Relaxed surfaces of KBeP (P63/mmc)

Miller indices refer to the conventional cell with roughly a = 3.7 Å, c = 10.1 Å. A slab's termination, or an adsorbate's site, needn't be the most stable one. Unless it was free, the lattice is the bulk crystal's, which may come from another functional.

A (0001) slab (8 Be, 8 K and 8 P atoms), relaxed in r2SCAN:
24
Lattice="3.7398 0 0 0 6.4775 0 0 0 36.1496" pbc="T T F"
K 0 6.372 8.056
P 1.87 1.084 10.28
Be 0 2.193 10.264
P 0 4.319 10.43
Be 1.87 5.374 10.393
K 0 0.027 12.91
K 1.87 3.214 12.918
Be 1.87 1.079 15.504
P 0 2.159 15.507
Be 0 4.32 15.493
P 1.87 5.399 15.494
K 1.87 3.243 18.074
K 0 6.474 18.075
P 1.87 1.079 20.642
Be 0 2.16 20.646
P 0 4.317 20.656
Be 1.87 5.396 20.656
K 0 0.025 23.232
K 1.87 3.212 23.24
P 1.87 5.397 25.719
Be 0 4.342 25.756
Be 1.87 1.046 25.886
P 0 2.155 25.869
K 1.87 3.344 28.093

A (0001) slab (4 Be, 4 K and 4 P atoms), relaxed in r2SCAN with the first 6 atoms held:
12
Lattice="3.7398 0 0 -1.8699 3.2387 0 0 0 33.5759" pbc="T T F"
K 0 0 12.927
Be 1.87 1.08 15.501
P 0 2.159 15.501
K 0 0 18.075
P 1.87 1.08 20.648
Be 0 2.159 20.648
K 0 0 7.749
P 1.87 1.08 10.29
Be 0 2.159 10.308
K 0 0 23.281
P 0 2.159 25.777
Be 1.87 1.08 25.935

A (11-24) slab (14 Be, 14 K and 14 P atoms), relaxed in r2SCAN:
42
Lattice="6.4775 0 0 0 12.725 0 0 0 24.6367" pbc="T T F"
K 3.116 5.311 7.218
K 3.362 11.673 7.218
P 2.186 2.239 7.777
P 4.292 8.602 7.777
Be 3.97 1.695 8.388
Be 2.508 8.057 8.388
K 6.39 4.164 9.097
K 0.088 10.526 9.097
Be 1.253 0.993 9.238
Be 5.224 7.355 9.238
P 5.545 0.914 9.336
P 0.932 7.277 9.336
P 4.23 6.193 10.747
P 2.247 12.555 10.747
Be 2.076 6.191 10.789
Be 4.401 12.553 10.789
K 3.163 3.137 10.923
K 3.314 9.499 10.923
K 0 1.966 12.318
P 0.981 5.147 12.318
Be 5.32 5.147 12.318
K 0 8.329 12.318
Be 1.157 11.51 12.318
P 5.496 11.51 12.318
K 3.314 0.795 13.714
K 3.163 7.158 13.714
Be 2.076 4.104 13.847
Be 4.401 10.467 13.847
P 4.23 4.102 13.89
P 2.247 10.465 13.89
P 0.932 3.018 15.3
P 5.545 9.38 15.3
Be 5.224 2.939 15.399
Be 1.253 9.302 15.399
K 6.39 6.131 15.54
K 0.088 12.494 15.54
Be 2.508 2.238 16.249
Be 3.97 8.6 16.249
P 4.292 1.693 16.86
P 2.186 8.055 16.86
K 3.116 4.984 17.418
K 3.362 11.347 17.418

A (11-22) slab (12 Be, 12 K and 12 P atoms), relaxed in r2SCAN:
36
Lattice="6.4775 0 0 0 10.953 0 0 0 26.1051" pbc="T T F"
K 6.369 4.906 7.49
P 4.279 7.026 8.473
P 5.514 1.897 8.584
K 6.356 9.495 8.573
K 3.143 3.856 9.137
Be 2.514 6.845 9.297
Be 0.76 1.474 9.422
Be 5.192 6.503 10.324
Be 4.558 1.157 10.353
P 0.91 6.513 10.432
P 2.368 1.14 10.55
K 3.333 9.156 11.143
K 6.403 3.612 11.408
P 5.548 0.503 12.136
P 4.203 5.962 12.146
Be 1.211 0.485 12.232
Be 2.067 5.92 12.182
K 0.028 8.422 12.948
K 3.267 2.9 13.157
Be 5.306 5.402 13.924
Be 4.45 10.837 13.873
P 0.965 5.359 13.959
P 2.309 10.819 13.969
K 3.165 7.71 14.697
K 0.095 2.165 14.963
P 5.607 10.182 15.555
P 4.148 4.809 15.673
Be 1.953 4.819 15.781
Be 1.32 10.165 15.752
Be 3.999 9.847 16.683
Be 5.752 4.477 16.808
K 6.382 7.466 16.968
K 3.117 1.827 17.532
P 2.275 9.425 17.521
P 1.04 4.296 17.632
K 3.13 6.416 18.615

A (11-23) slab (28 Be, 28 K and 28 P atoms), relaxed in r2SCAN:
84
Lattice="12.1631 0 0 -3.4496 12.4873 0 0 0 27.0537" pbc="T T F"
K 8.423 5.62 7.614
K 4.44 1.386 7.67
P -1.077 7.532 7.949
K 7.016 11.881 8.081
P 1.176 1.441 8.159
K 2.087 4.513 8.333
K 0.841 9.913 8.611
Be -2.221 12.076 8.825
P 5.971 3.883 8.896
Be -0.916 5.825 8.877
P 4.343 10.17 8.93
Be 5.014 5.44 9.637
Be 3.365 11.717 9.642
Be -1.951 8.241 9.73
Be -0.077 2.069 9.778
P -0.751 4.141 9.927
P -2.438 10.391 9.873
K 6.991 8.546 10.019
K 8.704 2.37 10.065
Be 5.31 2.773 10.61
Be 3.621 9.001 10.571
P 5.837 0.642 10.665
P 4.153 6.878 10.712
K 0.946 7.037 11.029
K 2.668 0.863 11.145
P 11.438 0.848 11.43
Be 10.278 5.019 11.514
P 9.737 7.097 11.492
Be 8.582 11.266 11.47
K 7.095 5.282 11.916
K 5.368 11.478 11.924
P 2.478 9.718 12.244
P 4.26 3.501 12.321
Be 3.622 5.548 12.319
Be 1.879 11.776 12.275
K -0.804 9.856 12.632
K 0.946 3.628 12.651
Be 10.294 1.659 13.08
P 9.735 3.732 13.127
Be 8.61 7.913 13.134
P 8.039 9.983 13.107
K 6.989 1.931 13.527
K 5.264 8.174 13.527
P 4.242 0.129 13.926
P 2.489 6.366 13.946
Be 1.918 8.435 13.919
Be 3.683 2.202 13.973
K 0.868 0.234 14.403
K -0.832 6.492 14.422
P 9.718 0.36 14.732
Be 6.906 10.8 14.735
Be 8.649 4.573 14.778
P 8.05 6.63 14.81
K 5.159 4.87 15.13
K 3.433 11.066 15.138
Be 0.25 11.329 15.54
P 2.539 3.013 15.624
Be 1.946 5.082 15.584
P 0.791 9.251 15.562
K 11.31 2.999 15.909
K 9.581 9.311 16.025
P 6.374 9.47 16.342
Be 8.667 1.088 16.444
P 8.141 3.219 16.388
Be 6.907 7.348 16.482
K 5.273 1.492 16.989
K 3.537 7.803 17.035
P -0.885 12.208 17.127
P 0.802 5.958 17.18
Be 1.892 1.792 17.276
Be 0.316 8.107 17.324
Be 7.162 4.632 17.412
Be 5.514 10.909 17.417
P 6.184 6.179 18.124
Be 0.586 4.272 18.229
Be -0.719 10.524 18.176
P 4.557 12.466 18.158
K 9.686 6.436 18.443
K 8.441 11.836 18.721
P 0.638 2.42 18.894
K 3.511 4.468 18.973
P -0.558 8.816 19.105
K 9.538 2.475 19.384
K 2.105 10.729 19.44
